Relaxed structures: P4/nmm LaCuOS(102) on I-42d CuInSe2(110)

2 cells of LaCuOS(102) on 2 of CuInSe2(110), with [010] along [1-10]; the film is strained by +3.2% and +0.1% in the plane and −1.2% along its normal. The learned potential PET-MAD placed the film on the substrate, for up to three pairs of terminations. DFT then relaxed up to 6 Å on each side of the interface, with the rest of the substrate held and the rest of the film rigid, and the same atoms of each slab alone.

The interface (50 Cu, 22 In, 28 La, 28 O, 28 S and 44 Se atoms), relaxed in r2SCAN+rVV10:
200
Lattice="4.7131 6.689 0 -9.4933 6.689 0 0 0 56" pbc="T T F"
Se -6.941 7.616 7.347
Se 0.162 7.616 7.347
Se -2.388 4.078 7.514
Se -4.778 10.767 7.514
In -9.012 6.515 8.218
In -1.908 6.515 8.218
Cu -6.826 9.763 8.235
Cu 0.277 9.763 8.235
Cu -6.184 6.815 9.456
Cu 0.919 6.815 9.456
Se -5.91 4.343 9.559
Se 1.193 4.343 9.559
In -1.187 3.265 9.661
In -3.577 9.954 9.661
Se -3.761 7.378 9.791
Se 3.342 7.378 9.791
Se -7.209 7.451 11.56
Se -0.106 7.451 11.56
In -4.744 3.377 11.683
In 2.359 3.377 11.683
Cu -2.399 6.683 11.667
Cu 4.705 6.683 11.667
Se -2.302 4.273 11.817
Se -4.692 10.962 11.817
Se -1.115 0.937 13.608
Se -3.506 7.626 13.608
Cu -1.195 3.345 13.731
In -5.942 6.689 13.731
In 1.161 6.689 13.731
Cu -3.585 10.034 13.731
Se 1.099 4.08 13.855
Se -1.291 10.769 13.855
Se -2.453 4.08 15.653
Se -4.843 10.769 15.653
In 0 0 15.777
Cu -4.747 3.344 15.777
Cu 2.357 3.344 15.777
In -2.39 6.689 15.777
Se -7.057 7.626 15.901
Se 0.046 7.626 15.901
Se -5.862 4.282 17.699
Se 1.241 4.282 17.699
In -1.195 3.345 17.823
Cu -5.942 6.689 17.823
Cu 1.161 6.689 17.823
In -3.585 10.034 17.823
Se -3.648 7.424 17.946
Se 3.455 7.424 17.946
Se -7.199 7.424 19.745
Se -0.096 7.424 19.745
Cu 0 0 19.868
In -4.747 3.344 19.868
In 2.357 3.344 19.868
Cu -2.39 6.689 19.868
Se -2.31 4.282 19.992
Se -4.701 10.971 19.992
Se -1.115 0.937 21.79
Se -3.506 7.626 21.79
Cu -1.195 3.345 21.914
In -5.942 6.689 21.914
In 1.161 6.689 21.914
Cu -3.585 10.034 21.914
Se 1.099 4.08 22.038
Se -1.291 10.769 22.038
Se -2.439 4.069 23.823
Se -4.872 10.801 23.796
Cu -4.729 3.334 23.948
In -0.03 0.024 23.989
Cu 2.343 3.376 23.975
In -2.36 6.684 23.967
Se 0.081 7.625 24.098
Se -7.091 7.663 24.057
Se -5.899 4.365 25.783
Se 1.265 4.315 25.909
In -3.557 10.005 25.894
In -1.159 3.34 25.982
Cu -5.98 6.759 25.978
Cu 1.125 6.708 26.092
Se -3.672 7.433 26.091
Se 3.474 7.415 26.228
Cu -9.038 6.516 27.651
In 0.002 9.993 27.838
Se -2.371 4.401 27.989
Se -0.136 7.466 27.974
In 2.255 3.311 28.115
Cu -2.451 6.844 28.081
Se -6.898 7.377 28.065
Se -4.634 10.865 28.093
O -5.433 3.888 29.776
O -3.086 7.191 29.98
Cu 1.444 4.03 30.478
Cu -0.908 0.676 30.586
La -7.334 5.215 30.559
La -4.928 8.506 30.584
S -2.786 2 30.785
La -3.501 5.026 30.849
S -0.399 5.314 30.819
La -1.158 8.321 30.786
S 1.056 1.787 31.049
S 3.423 5.133 31.023
O -5.403 6.316 31.388
O -3.019 9.7 31.356
Cu -0.824 3.098 31.701
Cu 1.555 6.464 31.688
O -7.715 5.473 32.86
O -5.337 8.802 32.869
Cu -3.051 2.184 33.066
Cu -0.678 5.523 33.099
S -4.947 3.524 33.458
S -2.575 6.854 33.462
La -0.082 0.094 33.562
La 2.283 3.433 33.555
La -3.431 9.973 33.73
La -5.801 6.616 33.75
S -1.032 3.263 34.02
S 1.328 6.604 34.011
Cu -2.95 4.6 34.397
O -7.636 7.921 34.383
Cu -0.57 7.968 34.393
O -5.279 11.263 34.38
O -0.453 0.354 35.847
Cu -5.216 3.715 35.842
O 1.904 3.699 35.847
Cu -2.86 7.06 35.842
La -2.311 1.659 36.404
La 0.046 5.003 36.404
S -7.118 5.05 36.357
S -4.761 8.395 36.357
S -3.236 4.818 36.74
La -8.037 8.206 36.695
S -0.879 8.163 36.74
La -5.68 11.55 36.695
O -0.406 2.824 37.252
Cu -5.138 6.161 37.26
O 1.95 6.168 37.252
Cu -2.781 9.505 37.26
O -2.671 1.918 38.706
Cu -7.435 5.278 38.701
O -0.315 5.262 38.706
Cu -5.078 8.623 38.701
S -9.336 6.614 39.217
S -6.98 9.958 39.217
La -4.529 3.222 39.264
La -2.173 6.566 39.264
La -0.762 3.08 39.555
S -5.455 6.382 39.599
La 1.595 6.424 39.555
S -3.098 9.726 39.599
O -2.625 4.387 40.111
Cu -7.356 7.724 40.119
O -0.268 7.731 40.111
Cu -5 11.068 40.119
Cu -0.16 0.152 41.561
O -4.89 3.481 41.566
Cu 2.196 3.497 41.561
O -2.533 6.825 41.566
S -2.062 1.488 42.076
La -6.748 4.785 42.123
S 0.295 4.832 42.076
La -4.391 8.13 42.123
La -2.98 4.643 42.414
La -0.624 7.987 42.414
S -7.673 7.945 42.459
S -5.316 11.289 42.459
Cu -0.081 2.598 42.979
Cu 2.275 5.943 42.979
O -4.843 5.95 42.971
O -2.487 9.295 42.971
Cu -2.391 1.734 44.437
O -7.137 5.065 44.416
Cu -0.034 5.078 44.437
O -4.78 8.409 44.416
S -4.294 3.064 44.861
La -8.999 6.377 44.937
S -1.937 6.408 44.861
La -6.643 9.722 44.937
La -5.212 6.21 45.249
La -2.855 9.554 45.249
S -0.383 2.815 45.311
S 1.974 6.16 45.311
Cu -2.288 4.158 45.812
O -7.102 7.542 45.813
Cu 0.069 7.502 45.812
O -4.745 10.886 45.813
Cu -4.495 3.212 47.186
Cu -2.138 6.557 47.186
O -9.359 6.63 47.287
O -7.002 9.975 47.287
La -1.722 1.246 47.924
S -6.48 4.606 47.878
La 0.635 4.59 47.924
S -4.124 7.95 47.878
La -7.477 7.806 48.044
La -5.12 11.15 48.044
S -2.513 4.314 48.131
S -0.157 7.659 48.131
Cu -4.386 5.636 48.158
Cu -2.029 8.981 48.158
O 0.197 2.398 48.672
O 2.554 5.743 48.672

The strained slab of P4/nmm LaCuOS(102) alone (28 Cu, 28 La, 28 O and 28 S atoms), relaxed in r2SCAN+rVV10:
112
Lattice="4.7131 6.689 0 -9.4933 6.689 0 0 0 32" pbc="T T F"
O -5.491 3.914 6.699
O -3.135 7.258 6.7
Cu -0.872 0.661 7.222
Cu 1.486 4.011 7.223
S -2.75 1.984 7.251
S -0.394 5.329 7.253
La -7.314 5.197 7.355
La -4.957 8.542 7.354
La -3.565 5.059 7.459
S -8.278 8.384 7.477
La -1.209 8.404 7.459
S -5.92 11.727 7.475
O -5.421 6.366 8.093
O -3.064 9.71 8.093
Cu -0.779 3.101 8.175
Cu 1.573 6.452 8.175
Cu -3.012 2.17 9.553
O -7.672 5.449 9.586
Cu -0.657 5.513 9.555
O -5.316 8.794 9.586
S -4.903 3.497 10.088
S -2.547 6.842 10.088
La -0.076 0.097 10.154
La 2.28 3.442 10.154
S -0.987 3.239 10.525
La -5.77 6.612 10.461
S 1.37 6.583 10.525
La -3.413 9.956 10.461
Cu -2.882 4.58 10.96
O -7.64 7.929 10.986
Cu -0.524 7.923 10.96
O -5.284 11.274 10.986
O -0.448 0.357 12.439
Cu -5.212 3.718 12.434
O 1.908 3.702 12.439
Cu -2.855 7.062 12.434
S -7.113 5.053 12.949
S -4.757 8.397 12.949
La -2.306 1.661 12.996
La 0.05 5.006 12.996
S -3.232 4.821 13.332
La -8.032 8.208 13.287
S -0.875 8.165 13.332
La -5.676 11.553 13.287
O -0.402 2.826 13.844
O 1.955 6.171 13.844
Cu -5.133 6.163 13.851
Cu -2.777 9.508 13.851
O -2.667 1.92 15.298
Cu -7.431 5.281 15.293
O -0.31 5.265 15.298
Cu -5.074 8.625 15.293
S -9.332 6.616 15.809
S -6.975 9.961 15.809
La -4.525 3.225 15.855
La -2.168 6.569 15.855
La -0.758 3.082 16.147
La 1.599 6.427 16.147
S -5.45 6.384 16.191
S -3.094 9.729 16.191
O -2.62 4.389 16.703
Cu -7.352 7.726 16.711
O -0.264 7.734 16.703
Cu -4.995 11.071 16.711
Cu -0.156 0.155 18.153
O -4.885 3.483 18.158
Cu 2.201 3.5 18.153
O -2.529 6.828 18.158
S -2.057 1.49 18.668
La -6.743 4.788 18.715
S 0.299 4.835 18.668
La -4.387 8.132 18.715
La -2.976 4.645 19.006
La -0.619 7.99 19.006
S -7.669 7.947 19.051
S -5.312 11.292 19.051
Cu -0.077 2.601 19.57
Cu 2.28 5.945 19.57
O -4.839 5.953 19.563
O -2.482 9.297 19.563
Cu -2.386 1.736 21.029
O -7.132 5.067 21.008
Cu -0.03 5.081 21.029
O -4.776 8.412 21.008
S -4.29 3.066 21.453
La -8.995 6.38 21.529
S -1.933 6.411 21.453
La -6.638 9.724 21.529
La -5.207 6.212 21.841
La -2.851 9.557 21.841
S -0.378 2.818 21.902
S 1.978 6.162 21.902
Cu -2.283 4.16 22.404
O -7.097 7.545 22.405
Cu 0.073 7.505 22.404
O -4.741 10.889 22.405
Cu -4.491 3.215 23.778
Cu -2.134 6.56 23.778
O -9.354 6.633 23.878
O -6.998 9.977 23.878
La -1.717 1.248 24.516
S -6.476 4.608 24.47
La 0.639 4.593 24.516
S -4.12 7.953 24.47
La -7.472 7.808 24.636
La -5.116 11.153 24.636
S -2.509 4.317 24.723
Cu -4.381 5.639 24.75
S -0.152 7.662 24.723
Cu -2.025 8.984 24.75
O 0.202 2.401 25.264
O 2.558 5.746 25.264
